Relaxed structures from a DFT study of a neutral Ga atom on Si's site in H-covered Si(111)

They can include metastable forms and reference structures, such as a clean host or a free molecule. Learned potentials proposed many of the starting structures, and made any amorphous part.

A slab (GaH18Si107), relaxed in r2SCAN+rVV10 with the first 27 atoms held:
126
Lattice="11.5311 0 0 -5.7655 9.9862 0 0 0 32.5" pbc="T T F"
H 0 2.219 6
H 3.844 2.219 6
H 7.687 2.219 6
H -1.922 5.548 6
H 1.922 5.548 6
H 5.766 5.548 6
H -3.844 8.877 6
H 0 8.877 6
H 3.844 8.877 6
Si 0 2.219 7.49
Si 3.844 2.219 7.49
Si 7.687 2.219 7.49
Si -1.922 5.548 7.49
Si 1.922 5.548 7.49
Si 5.766 5.548 7.49
Si -3.844 8.877 7.49
Si 0 8.877 7.49
Si 3.844 8.877 7.49
Si 1.922 1.11 8.275
Si 5.766 1.11 8.275
Si 9.609 1.11 8.275
Si 0 4.438 8.275
Si 3.844 4.438 8.275
Si 7.687 4.438 8.275
Si -1.922 7.767 8.275
Si 1.922 7.767 8.275
Si 5.766 7.767 8.275
Si 1.922 1.109 10.625
Si 5.766 1.109 10.624
Si 9.61 1.109 10.624
Si 0.001 4.438 10.624
Si 3.844 4.438 10.624
Si 7.688 4.438 10.624
Si -1.921 7.767 10.624
Si 1.922 7.767 10.624
Si 5.766 7.767 10.625
Si 0 0 11.411
Si 3.845 -0.001 11.41
Si 7.688 0 11.41
Si -1.921 3.328 11.41
Si 1.922 3.328 11.411
Si 5.766 3.328 11.41
Si -3.843 6.657 11.411
Si 0.001 6.657 11.411
Si 3.844 6.657 11.411
Si 0.001 0 13.765
Si 7.689 -0.001 13.763
Si -1.92 3.328 13.763
Si 1.923 3.328 13.764
Si 5.767 3.328 13.763
Si -3.841 6.656 13.764
Si 0.002 6.656 13.764
Si 3.845 6.657 13.764
Si -1.92 9.985 13.764
Si 3.845 2.218 14.55
Si 7.688 2.219 14.55
Si 5.767 5.547 14.55
Si -3.842 8.876 14.548
Si 0.001 2.219 14.551
Si -1.92 5.547 14.551
Si 1.923 5.547 14.552
Si 0.002 8.875 14.551
Si 3.844 8.876 14.552
Si 0.001 2.22 16.905
Si 3.847 2.218 16.902
Si 7.69 2.218 16.903
Si -1.916 5.545 16.904
Si 1.925 5.546 16.906
Si 5.768 5.546 16.902
Si -3.84 8.875 16.9
Si 0.005 8.873 16.905
Si 3.844 8.875 16.905
Si 1.922 1.109 17.689
Si 5.767 1.108 17.692
Si 9.61 1.109 17.692
Si 0.004 4.438 17.7
Si 3.846 4.437 17.694
Si 7.689 4.438 17.692
Si -1.921 7.766 17.69
Si 1.923 7.764 17.7
Si 5.766 7.767 17.689
Si 1.927 1.111 20.039
Si 5.77 1.106 20.043
Si 9.608 1.11 20.044
Si 3.848 4.436 20.046
Si 7.693 4.436 20.043
Si -1.909 7.76 20.039
Si 5.767 7.762 20.039
Si 0.009 4.443 20.054
Si 1.923 7.757 20.053
Si 11.528 0.002 20.831
Si -1.917 3.332 20.836
Si 5.766 3.328 20.839
Si -3.844 6.662 20.829
Si -1.926 9.984 20.829
Si 1.921 9.981 20.836
Si 1.923 3.33 20.857
Si -0.002 6.659 20.866
Si 3.843 6.656 20.857
Si -1.908 3.338 23.186
Si 1.958 3.34 23.196
Si 5.778 3.321 23.189
Si 0.027 6.642 23.211
Si 3.852 6.621 23.196
Si -3.836 6.652 23.174
Si -5.761 9.984 23.177
Si -1.913 9.982 23.174
Si 1.921 9.97 23.186
Si 0.014 2.235 23.949
Si 3.843 2.209 23.945
Si 7.7 2.212 23.946
Si -1.922 5.57 23.943
Si 5.774 5.554 23.945
Si -3.845 8.878 23.941
Si -0.019 8.866 23.943
Si 3.838 8.857 23.949
Ga 1.899 5.56 24.188
H -0.002 2.214 25.443
H 3.853 2.193 25.44
H 7.698 2.213 25.441
H -1.951 5.555 25.438
H 5.792 5.553 25.44
H -3.846 8.879 25.436
H -0.021 8.899 25.438
H 3.847 8.881 25.443
H 1.931 5.542 25.744

A slab (GaH18Si107), relaxed in r2SCAN+rVV10 with the first 27 atoms held:
126
Lattice="11.5311 0 0 -5.7655 9.9862 0 0 0 32.5" pbc="T T F"
H 0 2.219 6
H 3.844 2.219 6
H 7.687 2.219 6
H -1.922 5.548 6
H 1.922 5.548 6
H 5.766 5.548 6
H -3.844 8.877 6
H 0 8.877 6
H 3.844 8.877 6
Si 0 2.219 7.49
Si 3.844 2.219 7.49
Si 7.687 2.219 7.49
Si -1.922 5.548 7.49
Si 1.922 5.548 7.49
Si 5.766 5.548 7.49
Si -3.844 8.877 7.49
Si 0 8.877 7.49
Si 3.844 8.877 7.49
Si 1.922 1.11 8.275
Si 5.766 1.11 8.275
Si 9.609 1.11 8.275
Si 0 4.438 8.275
Si 3.844 4.438 8.275
Si 7.687 4.438 8.275
Si -1.922 7.767 8.275
Si 1.922 7.767 8.275
Si 5.766 7.767 8.275
Si 1.922 1.109 10.624
Si 5.766 1.109 10.625
Si 9.61 1.109 10.625
Si 0.001 4.438 10.624
Si 3.844 4.438 10.624
Si 7.688 4.438 10.624
Si -1.921 7.767 10.624
Si 1.922 7.767 10.624
Si 5.766 7.767 10.624
Si 0.001 -0.001 11.411
Si 3.844 -0.001 11.411
Si 7.688 0 11.412
Si -1.921 3.328 11.411
Si 1.923 3.328 11.411
Si 5.766 3.328 11.411
Si -3.843 6.657 11.409
Si 0 6.657 11.411
Si 3.844 6.657 11.411
Si -1.92 3.328 13.764
Si 1.924 3.328 13.764
Si 5.768 3.328 13.764
Si -3.842 6.656 13.761
Si 0.002 6.656 13.764
Si 3.845 6.656 13.764
Si -5.764 9.985 13.764
Si -1.92 9.985 13.764
Si 1.923 9.985 13.765
Si 0.001 2.218 14.551
Si 3.845 2.218 14.55
Si 7.689 2.219 14.552
Si -1.923 5.548 14.551
Si 1.923 5.547 14.551
Si 5.768 5.548 14.551
Si -3.843 8.874 14.551
Si 0.001 8.875 14.552
Si 3.845 8.876 14.552
Si 0.005 2.218 16.904
Si 3.846 2.217 16.903
Si 7.691 2.218 16.906
Si -1.919 5.546 16.904
Si 1.925 5.544 16.904
Si 5.769 5.547 16.904
Si -3.841 8.874 16.904
Si 0.003 8.874 16.906
Si 3.846 8.875 16.905
Si 1.924 1.107 17.694
Si 5.766 1.109 17.694
Si 9.613 1.11 17.693
Si -0.001 4.439 17.693
Si 3.847 4.438 17.694
Si 7.688 4.439 17.697
Si -1.922 7.766 17.697
Si 1.923 7.764 17.693
Si 5.766 7.767 17.698
Si 1.932 1.129 20.043
Si 5.77 1.107 20.045
Si 9.616 1.11 20.045
Si 0.024 4.424 20.042
Si 3.832 4.42 20.043
Si 7.691 4.432 20.05
Si -1.915 7.767 20.05
Si 1.925 7.761 20.045
Si 5.767 7.766 20.052
Si 0.007 0.011 20.84
Si 3.839 0.007 20.842
Si -1.913 3.333 20.835
Si 5.757 3.329 20.842
Si 0.001 6.647 20.835
Si 3.838 6.646 20.84
Si -3.845 6.658 20.838
Si 1.925 9.984 20.833
Si 1.918 3.331 20.896
Si 0.017 0.011 23.188
Si 3.87 0.008 23.191
Si -1.91 3.315 23.183
Si 5.772 3.303 23.191
Si 3.842 6.637 23.188
Si -3.84 6.655 23.187
Si 0.017 6.654 23.183
Si 1.935 9.979 23.182
Ga 1.952 3.311 23.295
Si 7.693 2.223 23.942
Si -1.919 5.546 23.944
Si 5.765 5.534 23.948
Si -3.832 8.885 23.948
Si 0 8.87 23.942
Si 3.853 8.871 23.946
Si -0.05 2.212 24.035
Si 3.888 2.193 24.035
Si 1.903 5.595 24.035
H 7.696 2.218 25.437
H -1.922 5.548 25.44
H 5.768 5.544 25.444
H -3.839 8.877 25.444
H 0.005 8.87 25.437
H 3.85 8.873 25.44
H -0.226 2.114 25.518
H 4.074 2.086 25.516
H 1.9 5.796 25.518

A slab (GaH18Si107), relaxed in r2SCAN+rVV10 with the first 27 atoms held:
126
Lattice="11.5311 0 0 -5.7655 9.9862 0 0 0 32.5" pbc="T T F"
H 0 2.219 6
H 3.844 2.219 6
H 7.687 2.219 6
H -1.922 5.548 6
H 1.922 5.548 6
H 5.766 5.548 6
H -3.844 8.877 6
H 0 8.877 6
H 3.844 8.877 6
Si 0 2.219 7.49
Si 3.844 2.219 7.49
Si 7.687 2.219 7.49
Si -1.922 5.548 7.49
Si 1.922 5.548 7.49
Si 5.766 5.548 7.49
Si -3.844 8.877 7.49
Si 0 8.877 7.49
Si 3.844 8.877 7.49
Si 1.922 1.11 8.275
Si 5.766 1.11 8.275
Si 9.609 1.11 8.275
Si 0 4.438 8.275
Si 3.844 4.438 8.275
Si 7.687 4.438 8.275
Si -1.922 7.767 8.275
Si 1.922 7.767 8.275
Si 5.766 7.767 8.275
Si 1.922 1.109 10.625
Si 5.766 1.109 10.624
Si 9.61 1.109 10.624
Si 0.001 4.438 10.625
Si 3.844 4.438 10.625
Si 7.688 4.437 10.623
Si -1.92 7.767 10.623
Si 1.922 7.767 10.624
Si 5.765 7.767 10.623
Si 0 0 11.412
Si 3.844 -0.001 11.411
Si 7.688 0 11.413
Si -1.921 3.328 11.412
Si 1.923 3.328 11.413
Si 5.766 3.328 11.411
Si -3.843 6.657 11.404
Si 0.001 6.657 11.412
Si 3.844 6.657 11.412
Si 0.001 0 13.766
Si -1.919 3.327 13.766
Si 1.924 3.328 13.766
Si 5.768 3.328 13.764
Si -3.842 6.656 13.753
Si 0.003 6.655 13.766
Si 3.844 6.656 13.766
Si -1.92 9.985 13.764
Si 1.923 9.985 13.767
Si 5.769 5.55 14.548
Si -1.926 5.55 14.548
Si -3.844 8.872 14.548
Si 0.002 2.219 14.558
Si 3.845 2.218 14.554
Si 7.688 2.22 14.555
Si 1.923 5.546 14.558
Si 0 8.875 14.555
Si 3.844 8.876 14.555
Si 0.007 2.222 16.911
Si 3.846 2.217 16.906
Si 7.692 2.218 16.908
Si -1.918 5.546 16.898
Si 1.923 5.54 16.911
Si 5.772 5.547 16.898
Si -3.84 8.871 16.898
Si 0.003 8.873 16.908
Si 3.844 8.876 16.908
Si 1.922 1.102 17.702
Si 5.765 1.11 17.699
Si 9.613 1.112 17.698
Si -0.01 4.444 17.706
Si 3.85 4.442 17.702
Si 7.687 4.441 17.7
Si -1.925 7.766 17.7
Si 1.922 7.763 17.697
Si 5.763 7.768 17.7
Si 1.946 1.099 20.04
Si 9.621 1.115 20.05
Si 0.006 4.435 20.047
Si 3.865 4.422 20.04
Si 1.923 7.754 20.049
Si 5.772 1.106 20.05
Si 7.694 4.431 20.053
Si -1.912 7.765 20.053
Si 5.768 7.766 20.053
Si 0.009 0.014 20.844
Si -1.918 3.344 20.834
Si 5.766 3.335 20.838
Si -0.012 6.647 20.834
Si 3.836 6.643 20.844
Si 7.686 6.659 20.84
Si -1.927 9.983 20.838
Si 1.927 9.983 20.835
Ga 1.907 3.338 20.934
Si 0.01 0.009 23.195
Si 3.851 0.006 23.19
Si -1.905 3.322 23.185
Si 5.764 3.319 23.19
Si 0.014 6.646 23.185
Si 3.841 6.644 23.194
Si -3.839 6.655 23.19
Si 1.93 9.981 23.185
Si 1.934 3.322 23.318
Si 7.693 2.221 23.945
Si 0.001 8.871 23.945
Si 3.851 8.872 23.947
Si -0.011 2.214 24.022
Si 3.863 2.208 24.023
Si -1.917 5.545 23.95
Si 5.769 5.542 23.952
Si 1.921 5.56 24.022
Si -3.837 8.877 23.952
H 7.694 2.215 25.441
H -1.921 5.547 25.446
H 5.771 5.546 25.448
H -3.839 8.873 25.448
H 0.006 8.873 25.441
H 3.846 8.875 25.443
H -0.146 2.143 25.511
H 3.998 2.13 25.511
H 1.915 5.713 25.511

A slab (GaH18Si107), relaxed in r2SCAN+rVV10 with the first 27 atoms held:
126
Lattice="11.5311 0 0 -5.7655 9.9862 0 0 0 32.5" pbc="T T F"
H 0 2.219 6
H 3.844 2.219 6
H 7.687 2.219 6
H -1.922 5.548 6
H 1.922 5.548 6
H 5.766 5.548 6
H -3.844 8.877 6
H 0 8.877 6
H 3.844 8.877 6
Si 0 2.219 7.49
Si 3.844 2.219 7.49
Si 7.687 2.219 7.49
Si -1.922 5.548 7.49
Si 1.922 5.548 7.49
Si 5.766 5.548 7.49
Si -3.844 8.877 7.49
Si 0 8.877 7.49
Si 3.844 8.877 7.49
Si 1.922 1.11 8.275
Si 5.766 1.11 8.275
Si 9.609 1.11 8.275
Si 0 4.438 8.275
Si 3.844 4.438 8.275
Si 7.687 4.438 8.275
Si -1.922 7.767 8.275
Si 1.922 7.767 8.275
Si 5.766 7.767 8.275
Si 1.923 1.109 10.624
Si 5.766 1.109 10.626
Si 9.61 1.109 10.625
Si 0.001 4.438 10.625
Si 3.845 4.438 10.624
Si 7.688 4.438 10.625
Si -1.921 7.767 10.625
Si 1.922 7.767 10.625
Si 5.766 7.767 10.618
Si 3.844 -0.001 11.414
Si 7.688 0 11.414
Si -1.922 3.328 11.413
Si 1.923 3.328 11.411
Si 5.766 3.329 11.414
Si 0 6.658 11.413
Si 3.847 6.659 11.408
Si 7.684 6.659 11.408
Si 5.766 9.983 11.408
Si 7.689 -0.001 13.769
Si -1.919 3.329 13.765
Si 1.924 3.328 13.764
Si 5.768 3.328 13.769
Si 0.002 6.655 13.765
Si 3.85 6.659 13.76
Si 7.684 6.659 13.759
Si -1.92 9.985 13.769
Si 5.767 9.98 13.76
Si 0.001 2.21 14.545
Si -1.931 5.553 14.545
Si 1.931 5.552 14.545
Si 3.844 2.219 14.557
Si 7.69 2.22 14.557
Si 5.765 5.549 14.559
Si -3.844 8.877 14.56
Si 0.001 8.875 14.557
Si 3.844 8.876 14.558
Si 0.008 2.225 16.891
Si 3.847 2.218 16.912
Si 7.692 2.22 16.911
Si -1.912 5.543 16.89
Si 1.92 5.538 16.891
Si 5.769 5.542 16.916
Si -3.837 8.877 16.916
Si 0.002 8.872 16.911
Si 3.845 8.876 16.915
Si 1.918 1.116 17.707
Si 5.768 1.108 17.698
Si 9.615 1.118 17.702
Si -0.005 4.441 17.679
Si 3.836 4.439 17.707
Si 7.695 4.441 17.703
Si -1.92 7.759 17.703
Si 1.917 7.758 17.702
Si 5.765 7.768 17.703
Ga 0.024 4.426 20.046
Si 1.943 1.116 20.063
Si 5.775 1.104 20.051
Si 9.622 1.12 20.056
Si 3.849 4.417 20.063
Si 7.696 4.426 20.059
Si -1.907 7.767 20.059
Si 1.919 7.752 20.056
Si 5.768 7.766 20.056
Si 0.007 0.008 20.843
Si 5.767 3.331 20.842
Si 3.84 6.648 20.843
Si -3.842 6.657 20.842
Si -1.923 9.984 20.842
Si 1.926 9.984 20.847
Si 1.938 3.32 20.876
Si 9.585 3.333 20.88
Si -0.016 6.677 20.881
Si 0.008 0.001 23.194
Si 1.948 3.314 23.218
Si 5.774 3.319 23.194
Si 9.604 3.317 23.219
Si -3.835 6.653 23.192
Si 0.007 6.668 23.22
Si 3.847 6.65 23.194
Si -1.909 9.984 23.194
Si 1.93 9.982 23.199
Si 0.008 2.218 23.97
Si 3.86 2.21 23.991
Si 7.682 2.211 23.99
Si -1.92 5.547 23.974
Si 1.927 5.542 23.97
Si 5.77 5.544 23.956
Si -3.837 8.876 23.956
Si 0.004 8.886 23.99
Si 3.853 8.872 23.957
H 0.001 2.198 25.465
H 3.911 2.181 25.486
H 7.636 2.189 25.485
H 5.77 5.546 25.452
H -1.941 5.559 25.47
H 1.941 5.557 25.466
H -3.839 8.875 25.452
H 0.001 8.937 25.485
H 3.853 8.872 25.453

A slab (GaH18Si107), relaxed in r2SCAN+rVV10 with the first 27 atoms held:
126
Lattice="11.5311 0 0 -5.7655 9.9862 0 0 0 32.5" pbc="T T F"
H 0 2.219 6
H 3.844 2.219 6
H 7.687 2.219 6
H -1.922 5.548 6
H 1.922 5.548 6
H 5.766 5.548 6
H -3.844 8.877 6
H 0 8.877 6
H 3.844 8.877 6
Si 0 2.219 7.49
Si 3.844 2.219 7.49
Si 7.687 2.219 7.49
Si -1.922 5.548 7.49
Si 1.922 5.548 7.49
Si 5.766 5.548 7.49
Si -3.844 8.877 7.49
Si 0 8.877 7.49
Si 3.844 8.877 7.49
Si 1.922 1.11 8.275
Si 5.766 1.11 8.275
Si 9.609 1.11 8.275
Si 0 4.438 8.275
Si 3.844 4.438 8.275
Si 7.687 4.438 8.275
Si -1.922 7.767 8.275
Si 1.922 7.767 8.275
Si 5.766 7.767 8.275
Si 1.928 1.118 10.615
Si 5.768 1.108 10.627
Si 9.613 1.11 10.627
Si 0.01 4.432 10.615
Si 3.84 4.428 10.615
Si 7.69 4.433 10.629
Si -1.916 7.768 10.629
Si 1.923 7.763 10.627
Si 5.766 7.767 10.628
Si 0.004 0.007 11.42
Si 3.84 0.005 11.424
Si 7.689 -0.001 11.416
Si -1.916 3.331 11.421
Si 1.917 3.332 11.405
Si 5.759 3.329 11.424
Si 3.84 6.65 11.42
Si -3.845 6.658 11.418
Si 0 6.651 11.421
Si 0.01 0.008 13.774
Si 3.864 0.005 13.78
Ga 1.942 3.316 13.768
Si 5.771 3.309 13.78
Si 9.614 3.317 13.777
Si 3.841 6.645 13.774
Si -3.841 6.656 13.773
Si 0.013 6.659 13.777
Si 1.93 9.981 13.771
Si -0.026 2.222 14.59
Si 3.859 2.21 14.584
Si 7.688 2.221 14.562
Si -1.921 5.547 14.56
Si 5.762 5.539 14.561
Si 1.907 5.568 14.59
Si -3.838 8.884 14.561
Si -0.002 8.875 14.562
Si 3.847 8.875 14.564
Si -0.006 2.208 16.926
Si 3.868 2.205 16.923
Si 7.695 2.211 16.918
Si -1.914 5.543 16.915
Si 5.77 5.542 16.915
Si 1.929 5.559 16.926
Si -3.836 8.876 16.915
Si 0.011 8.874 16.918
Si 3.851 8.872 16.919
Si 1.928 1.111 17.705
Si 5.775 1.104 17.729
Si 9.605 1.104 17.728
Si 0.003 4.436 17.71
Si 3.845 4.432 17.705
Si 7.691 4.435 17.706
Si -1.917 7.766 17.706
Si 1.925 7.773 17.728
Si 5.772 7.763 17.706
Si 1.928 1.105 20.058
Si 5.78 1.101 20.078
Si 9.609 1.101 20.077
Si 0.005 4.435 20.062
Si 3.85 4.435 20.058
Si 7.694 4.433 20.06
Si -1.914 7.764 20.06
Si 1.929 7.771 20.077
Si 5.772 7.763 20.06
Si 1.927 3.325 20.848
Si -3.838 6.654 20.848
Si -1.917 3.326 20.854
Si 5.771 3.326 20.853
Si 0.005 6.655 20.854
Si 3.85 6.653 20.852
Si -5.759 9.982 20.852
Si -1.917 9.983 20.853
Si 1.927 9.983 20.883
Si -1.916 3.325 23.206
Si 1.928 3.325 23.2
Si 5.773 3.325 23.204
Si -3.837 6.653 23.201
Si 0.006 6.654 23.206
Si 3.851 6.653 23.204
Si -5.758 9.981 23.204
Si -1.915 9.981 23.204
Si 1.929 9.982 23.232
Si 0.007 2.215 23.965
Si 3.85 2.216 23.965
Si 7.694 2.221 23.978
Si -1.916 5.544 23.968
Si 1.929 5.543 23.965
Si 5.773 5.544 23.967
Si -3.837 8.872 23.967
Si 0.002 8.87 23.978
Si 3.856 8.869 23.977
H 0.009 2.215 25.461
H 3.848 2.216 25.461
H 7.693 2.238 25.474
H -1.919 5.546 25.464
H 1.929 5.541 25.461
H 5.776 5.547 25.463
H -3.837 8.868 25.463
H -0.014 8.862 25.474
H 3.872 8.86 25.472

A slab (GaH17Si107), relaxed in r2SCAN+rVV10 with the first 27 atoms held:
125
Lattice="11.5311 0 0 -5.7655 9.9862 0 0 0 32.5" pbc="T T F"
H 0 2.219 6
H 3.844 2.219 6
H 7.687 2.219 6
H -1.922 5.548 6
H 1.922 5.548 6
H 5.766 5.548 6
H -3.844 8.877 6
H 0 8.877 6
H 3.844 8.877 6
Si 0 2.219 7.49
Si 3.844 2.219 7.49
Si 7.687 2.219 7.49
Si -1.922 5.548 7.49
Si 1.922 5.548 7.49
Si 5.766 5.548 7.49
Si -3.844 8.877 7.49
Si 0 8.877 7.49
Si 3.844 8.877 7.49
Si 1.922 1.11 8.275
Si 5.766 1.11 8.275
Si 9.609 1.11 8.275
Si 0 4.438 8.275
Si 3.844 4.438 8.275
Si 7.687 4.438 8.275
Si -1.922 7.767 8.275
Si 1.922 7.767 8.275
Si 5.766 7.767 8.275
Si 1.922 1.109 10.625
Si 5.766 1.109 10.624
Si 9.609 1.109 10.624
Si 0.001 4.438 10.624
Si 3.844 4.438 10.624
Si 7.688 4.438 10.624
Si -1.921 7.767 10.625
Si 1.922 7.767 10.624
Si 5.766 7.767 10.625
Si 0 0 11.41
Si 3.846 0 11.41
Si 7.688 -0.001 11.409
Si -1.921 3.328 11.409
Si 1.923 3.328 11.411
Si 5.766 3.328 11.409
Si -3.843 6.656 11.41
Si 0.001 6.657 11.411
Si 3.844 6.657 11.411
Si 0 0 13.763
Si 3.847 0 13.763
Si 7.689 -0.001 13.762
Si -1.92 3.328 13.762
Si 1.923 3.328 13.765
Si 5.767 3.328 13.762
Si -3.842 6.654 13.763
Si 0.002 6.656 13.765
Si 3.845 6.656 13.765
Si 0.001 2.219 14.55
Si 3.846 2.219 14.55
Si 7.689 2.218 14.548
Si -1.919 5.545 14.55
Si 5.766 5.545 14.55
Si -3.842 8.875 14.54
Si 0.004 8.875 14.55
Si 3.844 8.875 14.55
Si 1.924 5.547 14.553
Si 0.002 2.22 16.904
Si 3.847 2.22 16.904
Si 7.69 2.217 16.901
Si -1.918 5.544 16.904
Si 1.924 5.546 16.908
Si 5.766 5.544 16.904
Si -3.841 8.875 16.889
Si 0.005 8.874 16.904
Si 3.844 8.875 16.904
Si 1.925 1.105 17.677
Si 5.769 1.108 17.687
Si 9.612 1.108 17.687
Si 0.005 4.437 17.698
Si 3.845 4.437 17.698
Si 7.69 4.436 17.687
Si -1.921 7.766 17.677
Si 1.925 7.763 17.698
Si 5.771 7.766 17.677
Si 1.926 1.1 20.027
Si 5.769 1.107 20.04
Si 9.613 1.107 20.04
Si 7.691 4.436 20.04
Si -1.925 7.768 20.027
Si 5.776 7.769 20.026
Si 0.006 4.437 20.056
Si 3.845 4.438 20.056
Si 1.926 7.762 20.056
Si -1.919 3.325 20.828
Si 1.926 3.31 20.834
Si 5.771 3.325 20.828
Si -3.84 6.656 20.823
Si -0.01 6.663 20.835
Si 3.862 6.663 20.833
Si -5.761 9.983 20.823
Si -1.918 9.983 20.823
Si 1.926 9.985 20.828
Si 1.926 3.236 23.199
Si -1.918 3.326 23.178
Si 5.771 3.326 23.178
Si -3.84 6.656 23.175
Si -0.074 6.7 23.2
Si 3.925 6.699 23.198
Si -5.761 9.983 23.175
Si -1.919 9.983 23.174
Si 1.926 9.984 23.178
Ga 1.925 5.544 23.55
Si -0.013 2.193 23.947
Si 3.866 2.194 23.947
Si 7.692 2.216 23.94
Si -1.946 5.541 23.947
Si 5.798 5.541 23.947
Si -3.839 8.874 23.94
Si -0.006 8.9 23.947
Si 3.859 8.899 23.947
H -0.02 2.183 25.443
H 3.873 2.183 25.443
H 7.693 2.216 25.436
H -1.958 5.54 25.443
H 5.81 5.54 25.443
H -3.839 8.874 25.436
H -0.012 8.911 25.443
H 3.865 8.91 25.443
